Relaxed structures: amorphous Zr71Bi29 oxide

A learned potential made each cell by melting and quenching, and DFT then relaxed it at 0 K.

A cell of the glass, with its volume free (Bi10O65Zr25), relaxed in r2SCAN+rVV10:
100
Lattice="10.9666 0 0 0 10.9666 0 0 0 10.9666" pbc="T T T"
Zr 7.789 1.973 0.039
Zr 2.673 9.699 0.238
O 9.777 3.404 0.306
O 9.588 0.688 0.433
Zr 5.961 9.882 0.568
O 8.421 5.835 0.692
Bi 2.794 5.894 0.717
O 4.661 4.828 0.939
O 1.367 4.029 1.425
Zr 10.58 5.099 1.365
O 6.907 8.197 1.372
O 2.502 0.571 1.7
O 6.742 2.162 1.685
O 1.707 8.76 1.681
Bi 3.611 2.397 1.937
O 4.403 9.727 1.928
Bi 6.953 4.629 2.036
O 10.568 6.984 2.236
Bi 9.228 10.073 2.232
O 7.152 10.614 2.322
O 9.074 4.701 2.765
O 2.4 6.133 2.881
Zr 1.287 7.797 3.417
O 4.828 1.141 3.468
Zr 3.212 10.4 3.483
O 7.046 6.332 3.601
Bi 6.211 8.322 3.568
Zr 9.191 6.696 3.731
O 9.384 0.523 3.817
Zr 6.822 1.196 3.752
O 1.081 10.027 3.808
O 0.088 2.64 3.861
O 7.562 3.063 3.918
O 8.375 8.604 3.935
Bi 1.923 4.315 4.154
O 10.953 5.143 4.216
O 3.133 8.43 4.159
O 2.453 1.262 4.513
Zr 0.431 0.795 4.556
Zr 9.386 3.569 4.56
O 10.699 7.635 4.799
O 7.017 10.706 5.277
O 4.266 10.423 5.381
O 8.967 5.482 5.463
O 2.022 6.269 5.466
O 5.406 7.948 5.671
O 5.901 2.328 5.784
Zr 3.975 1.438 5.93
O 3.488 3.641 5.963
Bi 5.415 4.601 5.984
Zr 3.3 7.827 6.125
Bi 9.076 9.847 6.146
O 8.916 2.545 6.294
Zr 0.078 5.968 6.264
O 0.865 3.895 6.447
O 0.181 0.791 6.529
Zr 5.799 9.725 6.721
O 1.845 9.066 6.769
Bi 7.835 6.513 7.148
O 7.552 8.683 7.125
O 4.099 6.068 7.212
O 9.864 7.338 7.18
O 2.781 0.904 7.475
O 5.351 0.626 7.56
Zr 7.091 2.011 7.58
Zr 10.522 2.612 7.672
O 8.177 0.206 7.79
O 6.506 4.103 7.778
O 4.288 8.77 7.824
Zr 2.491 4.489 7.86
O 9.836 4.623 7.885
O 1.2 6.275 8.043
O 10.335 9.55 8.144
Zr 1.281 10.458 8.079
O 4.01 3.168 8.392
O 8.713 2.575 9.001
O 1.13 3.291 9.024
O 10.768 0.973 9.055
O 8.683 6.557 9.11
Zr 10.807 7.538 9.084
Zr 4.034 1.189 9.191
Zr 4.597 7.276 9.162
O 6.131 2.056 9.492
O 3.525 5.394 9.532
Zr 9.186 10.586 9.54
Zr 9.016 4.609 9.741
O 6.135 6.076 9.666
O 1.313 8.888 9.674
O 6.172 8.616 9.833
O 2.157 0.349 9.877
Zr 5.242 4.082 9.88
O 9.254 8.717 10.403
O 4.467 10.596 10.404
O 7.357 0.013 10.501
O 10.764 5.879 10.458
Zr 7.609 7.405 10.634
O 7.187 3.945 10.685
Bi 0.686 2.018 10.845
O 3.934 2.49 10.837
O 3.711 7.907 10.83

A cell of the glass, with its volume free (Bi10O65Zr25), relaxed in r2SCAN+rVV10:
100
Lattice="11.1245 0 0 0 11.1245 0 0 0 11.1245" pbc="T T T"
Zr 11.032 0.414 0.04
Bi 8.053 2.013 0.338
Bi 9.352 5.455 0.331
Zr 5.324 5.526 0.514
Zr 5.79 10.028 0.558
Zr 3.061 8.242 0.73
Zr 8.985 9.235 0.671
Zr 2.942 0.596 0.801
O 5.949 3.292 0.856
O 2.864 6.137 1.101
O 5.226 8.057 1.143
O 9.161 3.545 1.224
O 9.517 0.101 1.268
O 1.147 0.025 1.729
O 6.154 0.584 1.695
O 3.848 10.092 1.698
O 7.331 9.308 1.911
O 11.028 6.062 2.009
O 8.402 6.656 2.077
O 3.456 1.932 2.208
O 1.738 8.313 2.193
O 10.131 8.777 2.339
Zr 5.544 2.264 2.543
O 5.572 5.948 2.465
Zr 1.699 5.784 2.704
Zr 6.769 7.585 2.814
Zr 0.583 9.742 3.119
O 1.481 3.797 3.321
O 4.577 3.896 3.545
Zr 9.915 6.902 3.576
Bi 8.905 0.953 3.946
O 3.038 6.966 3.923
O 7.026 2.546 3.983
O 4.673 1.116 4.238
Zr 3.101 2.743 4.3
Bi 4.293 10.008 4.289
O 9.54 5.017 4.37
Zr 4.644 5.779 4.39
O 5.604 7.837 4.498
O 8.236 7.774 4.539
O 10.854 11.075 4.519
O 0.623 5.999 4.577
O 11.067 8.337 4.673
O 6.696 5.497 4.776
O 2.145 9.893 4.798
O 9.658 2.616 5.033
Zr 0.158 3.93 4.979
Zr 7.938 3.987 5.152
O 2.911 4.683 5.307
O 1.505 2.092 5.496
Bi 1.747 7.626 5.648
O 7.728 0.42 5.676
Zr 5.824 1.396 6.096
O 4.262 2.707 6.191
Zr 6.978 7.164 6.153
Zr 1.17 0.247 6.341
Bi 9.548 9.592 6.282
O 4.489 10.81 6.295
O 4.866 6.175 6.478
O 7.098 3.079 6.789
O 8.325 5.394 6.813
O 0.138 4.368 6.933
O 10.637 0.719 7.217
Zr 3.64 4.412 7.188
O 6.019 8.68 7.189
O 0.456 9.253 7.219
O 8.68 7.886 7.303
Bi 10.162 6.015 7.828
Bi 8.627 1.305 7.998
O 3.222 8.772 8.047
O 2.296 0.058 8.065
O 5.792 0.881 8.066
O 2.838 6.109 8.132
O 8.512 10.31 8.134
Zr 4.631 7.317 8.314
O 6.697 6.699 8.432
Zr 4.32 10.565 8.361
O 5.23 4.399 8.477
Zr 7.256 4.686 8.595
O 2.646 3.574 8.73
Zr 7.455 8.771 8.96
Bi 0.613 2.929 9.059
O 9.283 4.638 9.139
Zr 1.382 9.171 9.14
O 7.223 2.8 9.571
O 5.408 9.152 9.599
Bi 4.973 2.627 9.877
O 9.802 1.599 10.008
Zr 2.472 5.48 10.088
O 4.31 6.743 10.232
O 1.679 7.5 10.205
O 0.622 4.691 10.27
O 8.693 7.868 10.324
O 10.809 9.785 10.312
O 4.511 0.364 10.525
O 7.546 10.207 10.602
O 1.535 1.615 10.696
O 7.067 5.375 10.681
O 2.458 9.922 10.658
O 3.87 4.255 10.97

A cell of the glass, with its volume free (Bi10O65Zr25), relaxed in r2SCAN+rVV10:
100
Lattice="11.1261 0 0 0 11.1261 0 0 0 11.1261" pbc="T T T"
Zr 5.226 11.002 0.028
O 3.041 0.82 0.201
O 5.198 2.048 0.249
Bi 7.01 3.244 0.292
O 10.581 7.695 0.403
O 9.351 1.888 0.478
O 0.168 4.928 0.511
O 3.894 5.021 0.468
Zr 3.362 3.015 0.559
Zr 9.374 6 0.561
Zr 7.788 8.906 0.67
Bi 1.833 6.321 0.813
O 7.046 10.992 1.03
O 0.955 9.662 1.219
O 4.093 9.845 1.341
O 4.792 7.171 1.502
O 9.367 10.07 1.52
Zr 10.752 3.133 1.64
O 1.684 2.778 1.763
O 6.496 4.729 1.753
O 9.171 4.45 1.934
Bi 2.407 10.947 2.136
O 8.925 7.318 2.168
Zr 8.413 0.675 2.336
O 6.818 8.59 2.424
Zr 10.599 8.664 2.396
O 7.423 2.408 2.462
Zr 4.747 5.416 2.574
O 4.087 3.419 2.676
O 2.575 5.505 2.734
O 0.771 7.159 2.726
O 10.297 1.445 2.801
Zr 4.838 8.734 2.997
O 0.199 3.705 3.596
Zr 7.662 4.137 3.613
O 4.848 10.639 3.692
Zr 2.349 3.553 3.755
O 2.565 9.078 3.847
O 6.395 5.794 4.017
O 4.155 6.963 4.027
Zr 7.891 7.572 4.006
O 9.501 8.81 4.106
O 7.912 11.047 4.145
Zr 2.094 7.023 4.27
O 0.088 10.689 4.411
O 1.941 1.734 4.494
O 8.929 5.807 4.538
Zr 11.073 1.766 4.682
O 6.14 8.567 4.726
O 9.239 3.117 4.792
O 1.378 5.229 5.046
O 6.789 3.105 5.167
Zr 6.116 10.635 5.193
Zr 10.437 4.724 5.38
O 3.583 4.055 5.469
O 0.732 7.912 5.603
Zr 9.315 10.255 5.647
Bi 1.526 9.897 5.708
O 5.192 1.106 5.951
O 9.919 1.028 6.138
Bi 5.234 6.825 6.1
O 8.333 8.507 6.258
Zr 5.131 3.104 6.44
O 0.325 3.203 6.414
O 3.072 6.814 6.5
Zr 8.288 2.266 6.552
O 7.622 0.19 6.738
Bi 2.159 4.895 7.033
O 5.925 4.951 7.026
O 10.698 9.704 7.037
O 11.102 5.731 7.148
O 5.512 9.807 7.105
O 8.89 4.271 7.205
Zr 10.415 7.662 7.368
O 6.676 2.535 7.79
Zr 5.665 0.67 8.018
O 4.116 2.109 8.023
O 8.684 6.95 8.25
Bi 7.333 8.863 8.328
Zr 7.401 5.366 8.477
O 9.238 2.024 8.561
O 6.043 7.098 8.56
Bi 3.422 8.805 8.581
Bi 10.449 3.82 8.688
O 0.291 7.871 8.985
Bi 2.237 1.062 9.279
O 4.322 10.793 9.295
O 6.916 0.419 9.622
O 1.938 9.813 9.635
O 11.045 0.299 9.991
Zr 9.05 0.665 10.021
O 8.92 4.762 9.976
O 6.148 4.893 10.009
O 3.593 7.295 9.994
O 9.048 9.66 10.036
O 2.156 3.081 10.08
Zr 0.104 9.393 10.362
Zr 5.396 6.706 10.688
O 6.024 8.988 10.677
O 7.626 6.976 11.021

A cell of the glass, with its volume free (Bi10O63Zr24), relaxed in r2SCAN+rVV10:
97
Lattice="10.9108 0 0 0 10.9108 0 0 0 10.9108" pbc="T T T"
O 1.44 2.585 0.081
O 4.75 5.419 0.226
Zr 3.374 1.748 0.288
O 7.906 9.553 0.297
O 10.422 4.289 0.376
Bi 6.528 0.691 0.514
O 2.596 8.251 0.728
Zr 6.082 7.098 0.769
O 10.18 7.068 0.844
O 7.423 5.312 0.892
O 2.131 0.227 1.079
O 7.556 2.562 1.187
O 1.905 5.708 1.428
O 10.54 10.155 1.357
O 10.541 1.726 1.665
Bi 5.865 4.053 1.746
O 5.342 8.857 1.739
O 4.802 0.728 1.792
Zr 1.018 3.684 1.904
Zr 0.897 7.604 1.903
O 3.11 2.939 1.996
O 7.539 7.631 2.224
Zr 8.725 9.364 2.176
O 7.784 0.358 2.445
Zr 3.64 9.863 2.457
O 5.193 6.258 2.638
Zr 8.833 2.465 2.714
Zr 0.821 0.344 2.933
O 1.617 9.322 2.954
O 10.122 8.191 3.093
O 10.281 3.929 3.201
O 7.513 4.04 3.424
O 2.84 0.45 3.748
O 1.114 2.229 3.68
Bi 8.824 6.04 3.686
O 3.736 8.027 3.697
Zr 5.912 7.978 3.679
O 1.226 6.78 3.768
O 2 4.38 3.876
Zr 3.271 6.015 3.956
Zr 3.288 2.507 4.104
O 7.641 9.316 4.148
O 5.034 10.052 4.103
Zr 6.652 0.381 4.235
O 10.333 10.719 4.333
O 5.434 2.013 4.426
O 4.486 4.351 4.425
O 8.31 1.773 4.611
O 7.046 6.628 4.773
Bi 0.368 8.496 4.909
Zr 0.468 3.737 5.181
Bi 6.388 3.807 5.297
O 9.431 7.436 5.43
O 9.614 4.821 5.595
Bi 3.622 9.325 5.805
O 3.103 6.456 5.918
O 5.574 8.294 5.89
O 2.497 2.763 5.975
Bi 9.533 0.617 6.194
O 0.14 2.097 6.249
Zr 7.731 8.508 6.153
O 6.977 10.788 6.17
O 3.748 0.44 6.752
O 0.967 10.462 6.925
O 0.532 7.369 7.021
O 0.741 4.654 7.215
Zr 9.714 6.112 7.198
O 9.345 9.305 7.27
Zr 1.886 1.39 7.385
O 5.947 2.513 7.369
O 7.86 6.828 7.373
Zr 2.08 6.135 7.627
Bi 5.617 0.407 7.842
O 4.097 9.009 7.998
Bi 5.556 7.312 8.134
O 6.846 9.157 8.209
Zr 0.391 9.068 8.368
O 3.82 5.829 8.604
O 0.285 1.793 8.88
O 3.138 2.346 8.922
Bi 4.866 3.673 8.856
O 9.495 4.797 8.892
O 9.924 7.434 9.123
O 1.978 7.764 9.099
Zr 8.436 8.821 9.385
O 1.666 10.446 9.445
Zr 0.311 3.749 9.454
O 1.695 5.151 9.611
O 10.052 10.189 9.608
Zr 3.329 9.325 9.885
O 7.434 7.127 10.091
O 4.346 0.074 10.204
O 4.729 7.795 10.221
O 5.213 2.641 10.742
Zr 9.086 5.843 10.674
Zr 3.025 6.319 10.651
Zr 0.335 0.518 10.756

A cell of the glass, with its volume free (Bi10O65Zr25), relaxed in r2SCAN+rVV10:
100
Lattice="11.1686 0 0 0 11.1686 0 0 0 11.1686" pbc="T T T"
O 11.001 6.682 0.06
O 9.313 4.091 0.183
Bi 1.183 10.537 0.224
Zr 2.816 2.461 0.292
Zr 3.933 7.86 0.489
O 0.869 3.42 0.6
O 10.521 0.223 0.654
Zr 7.205 8.374 0.69
O 7.547 10.451 0.695
Zr 5.62 0.243 0.837
O 8.366 6.655 0.888
O 6.725 3.983 1.142
O 5.258 9.397 1.136
O 3.609 3.892 1.404
O 5.032 6.515 1.431
O 2.154 1.101 1.726
Zr 8.785 0.561 1.788
Zr 10.514 6.92 2.009
O 6.869 1.34 2.063
O 9.683 2.348 2.111
Zr 8.456 3.992 2.349
Zr 5.274 4.746 2.286
O 3.211 8.498 2.349
O 0.232 8.699 2.598
O 4.503 0.053 2.662
Bi 1.117 4.138 2.746
O 6.903 8.514 2.748
O 10.206 5.001 2.754
O 1.216 6.316 2.754
O 7.072 5.506 3.177
Zr 5.067 9.265 3.347
O 9.016 10.747 3.434
Zr 2.442 0.169 3.507
O 9.304 7.585 3.524
Zr 1.896 7.894 3.948
O 4.783 3.814 4.037
O 7.835 3.258 4.117
O 0.576 11.021 4.096
Bi 6.058 1.524 4.179
Zr 7.426 7.129 4.231
Zr 10.159 9.33 4.318
O 3.165 9.64 4.625
O 5.421 7.618 4.71
O 0.683 3.428 4.783
O 6.038 10.484 4.772
O 3.169 1.092 5.075
O 2.815 6.523 5.095
Bi 10.324 1.519 5.154
O 0.511 8.425 5.294
O 7.835 1.288 5.577
O 8.095 8.704 5.603
Bi 3.693 3.318 5.82
O 8.003 6.004 5.936
O 9.681 10.638 6.062
Bi 0.04 4.878 6.218
Bi 7.588 3.59 6.265
Zr 4.367 6.82 6.346
O 5.403 2.175 6.448
Zr 7.414 10.637 6.356
O 9.721 3.375 6.507
Zr 3.401 10.706 6.556
O 0.515 1.075 6.9
O 4.894 4.891 6.9
Zr 8.092 7.492 7.347
O 3.886 8.645 7.258
O 5.292 10.681 7.319
O 1.502 3.976 7.405
O 1.808 9.881 7.499
Zr 10.969 10.266 7.625
O 6.063 7.287 7.696
O 9.89 8.518 7.758
O 3.31 1.195 7.903
O 7.389 0.852 8.109
O 3.192 6.38 8.067
O 7.451 9.42 8.139
Zr 1.418 2.173 8.318
O 0.598 6.795 8.543
Zr 5.418 1.367 8.568
Zr 2.27 8.091 8.685
Zr 5.448 9.024 8.731
O 8.843 6.363 8.933
O 10.044 0.097 9.01
O 5.932 3.224 9
Bi 4.587 4.917 9.107
O 10.962 3.062 9.228
O 2.913 3.53 9.603
Zr 10.217 7.76 9.674
O 0.59 9.214 9.669
Zr 8.193 10.954 9.733
O 3.636 9.096 9.896
O 5.962 10.819 9.906
Bi 1.117 5.203 9.98
O 1.399 1.186 10.235
O 5.914 7.791 10.409
Bi 7.733 5.149 10.538
O 8.752 8.918 10.47
O 2.571 6.825 10.596
O 8.476 1.474 10.83
O 4.478 1.456 10.864
Zr 10.38 2.312 10.944

A cell of the glass, with its volume free (Bi10O63Zr24), relaxed in r2SCAN+rVV10:
97
Lattice="11.1593 0 0 0 11.1593 0 0 0 11.1593" pbc="T T T"
Zr 2.699 0.011 0.142
Zr 10.409 0.261 0.1
O 1.025 6.294 0.18
O 7.532 2.414 0.315
O 7.71 8.023 0.485
O 5.019 9.635 0.554
O 4.316 1.117 0.709
Zr 9.54 3.426 0.746
Zr 5.469 3.08 0.842
O 1.358 1.209 1.093
O 8.999 5.433 1.237
O 10.129 9.723 1.32
O 0.193 3.887 1.521
O 3.778 6.382 1.512
Zr 3.531 8.32 1.468
O 9.787 1.36 1.692
O 3.52 3.49 1.705
O 7.233 10.614 1.911
O 3.032 10.371 2.062
Zr 5.099 11.019 2.176
Zr 1.7 2.829 2.338
Zr 8.279 8.889 2.259
O 5.953 1.764 2.425
O 5.881 4.471 2.377
Bi 0.366 6.184 2.388
Zr 7.911 1.382 2.537
O 1.673 8.162 2.539
O 8.518 3.294 2.633
O 7.348 7.151 2.955
Zr 4.089 5.103 3.083
Zr 7.974 5.158 3.122
O 4.869 8.749 3.075
Bi 0.478 9.849 3.126
O 1.903 4.927 3.222
O 9.928 8.624 3.579
O 9.748 5.619 3.865
O 1.617 2.197 4.203
O 7.578 9.274 4.309
O 4.931 11.123 4.266
O 7.788 1.016 4.48
O 4.469 6.568 4.587
O 6.936 5.379 4.801
Zr 6.446 7.423 4.778
Bi 3.763 9.359 4.817
O 3.934 3.962 4.867
O 0.555 6.814 5.281
Bi 11.056 4.781 5.415
O 0.26 9.642 5.509
Zr 9.343 8.995 5.585
Zr 6.613 10.864 5.585
O 8.735 3.407 5.722
O 5.526 9.012 5.909
Bi 9.704 1.538 5.962
Zr 2.476 2.81 5.97
Bi 6.555 3.507 5.992
O 8.047 7.449 6.155
Zr 3.798 5.547 6.36
O 1.963 4.717 6.498
O 8.507 10.579 6.471
Zr 1.02 8.064 6.725
O 5.878 1.022 6.833
O 3.085 7.422 6.753
O 3.103 1.131 6.881
O 0.471 2.558 6.914
O 5.723 5.43 6.991
O 10.189 8.206 7.344
O 10.176 5.13 7.438
O 4.094 3.497 7.467
O 2.323 9.573 7.655
Zr 8.936 6.64 7.844
O 9.273 1.911 8.008
Bi 1.478 0.278 8.099
O 6.679 3.118 8.346
Zr 4.667 1.735 8.359
Zr 10.621 3.466 8.693
O 1.265 7.34 8.687
Zr 3.38 8.103 8.786
O 7.24 6.224 8.881
O 5.156 8.815 8.889
Zr 5.623 4.794 9.002
O 3.843 6.014 9.058
O 3.16 0.679 9.397
O 1.232 3.775 9.417
O 6.159 0.693 9.531
Zr 7.905 1.726 9.548
O 9.544 7.081 9.725
O 9.152 4.333 10
O 4.609 3.217 10.065
Bi 6.565 9.712 10.202
O 0.858 10.704 10.234
O 8.752 11.126 10.188
O 10.249 2.153 10.367
Bi 0.255 8.046 10.388
Bi 2.558 4.883 10.586
O 2.728 8.794 10.728
Zr 7.988 6.177 10.823
O 6.318 4.942 10.952
